Relaxed crystal structures

MnSeO3 (P21/c), relaxed in r2SCAN+U:
{"group": "P2_1/c", "cell": {"a": 8.057, "b": 8.353, "c": 10.51, "beta": 125.01}, "sites": [["Mn", "4e", 0.0253, 0.204, 0.0147], ["Mn", "4e", 0.3034, 0.1196, 0.8761], ["Se", "4e", 0.1383, 0.5031, 0.8314], ["Se", "4e", 0.4331, 0.6302, 0.21], ["O", "4e", 0.0287, 0.5119, 0.369], ["O", "4e", 0.0304, 0.0889, 0.641], ["O", "4e", 0.144, 0.1855, 0.3959], ["O", "4e", 0.2887, 0.705, 0.6555], ["O", "4e", 0.3381, 0.2096, 0.2337], ["O", "4e", 0.4719, 0.5849, 0.3845]]}
